Relaxed crystal structures

BaFeNiAs2 (I-4m2), relaxed in PBE:
{"group": "I-4m2", "cell": {"a": 4.043, "c": 12.534}, "sites": [["Ba", "2a", 0, 0, 0], ["Fe", "2c", 0, 0.5, 0.25], ["Ni", "2d", 0, 0.5, 0.75], ["As", "4e", 0, 0, 0.3491]]}

MnFeNi2 (P4/mmm), relaxed in r2SCAN:
{"group": "P4/mmm", "cell": {"a": 2.668, "c": 6.624}, "sites": [["Mn", "1a", 0, 0, 0], ["Fe", "1b", 0, 0, 0.5], ["Ni", "2h", 0.5, 0.5, 0.2562]]}

KFeNiAs2 (I-4m2), relaxed in r2SCAN:
{"group": "I-4m2", "cell": {"a": 3.988, "c": 13.033}, "sites": [["K", "2a", 0, 0, 0], ["Fe", "2c", 0, 0.5, 0.25], ["Ni", "2d", 0, 0.5, 0.75], ["As", "4e", 0, 0, 0.3442]]}

SrFeNiAs2 (I-4m2), relaxed in r2SCAN:
{"group": "I-4m2", "cell": {"a": 4.016, "c": 11.765}, "sites": [["Sr", "2a", 0, 0, 0], ["Fe", "2c", 0, 0.5, 0.25], ["Ni", "2d", 0, 0.5, 0.75], ["As", "4e", 0, 0, 0.3563]]}

LaFeNiAs2 (I-4m2), relaxed in r2SCAN:
{"group": "I-4m2", "cell": {"a": 4.012, "c": 11.306}, "sites": [["La", "2a", 0, 0, 0], ["Fe", "2c", 0, 0.5, 0.25], ["Ni", "2d", 0, 0.5, 0.75], ["As", "4e", 0, 0, 0.3609]]}

BaFeNiSb2 (I-4m2), relaxed in r2SCAN:
{"group": "I-4m2", "cell": {"a": 4.451, "c": 12.275}, "sites": [["Ba", "2a", 0, 0, 0], ["Fe", "2c", 0, 0.5, 0.25], ["Ni", "2d", 0, 0.5, 0.75], ["Sb", "4e", 0, 0, 0.3523]]}

Mn2Fe2NiIr3 (P4mm), relaxed in r2SCAN:
{"group": "P4mm", "cell": {"a": 4.279, "c": 5.816}, "sites": [["Mn", "2c", 0.5, 0, 0], ["Fe", "2c", 0.5, 0, 0.4852], ["Ni", "1a", 0, 0, 0.2504], ["Ir", "1b", 0.5, 0.5, 0.2502], ["Ir", "1a", 0, 0, 0.7318], ["Ir", "1b", 0.5, 0.5, 0.7381]]}

FeNiAs (P4/nmm), relaxed in r2SCAN:
{"group": "P4/nmm", "origin": 1, "cell": {"a": 3.604, "c": 5.975}, "sites": [["Ni", "2a", 0, 0, 0], ["Fe", "2c", 0, 0.5, 0.3477], ["As", "2c", 0, 0.5, 0.7422]]}

LaFeNiGe2 (I-4m2), relaxed in r2SCAN:
{"group": "I-4m2", "cell": {"a": 4.189, "c": 10.14}, "sites": [["La", "2a", 0, 0, 0], ["Fe", "2c", 0, 0.5, 0.25], ["Ni", "2d", 0, 0.5, 0.75], ["Ge", "4e", 0, 0, 0.3671]]}
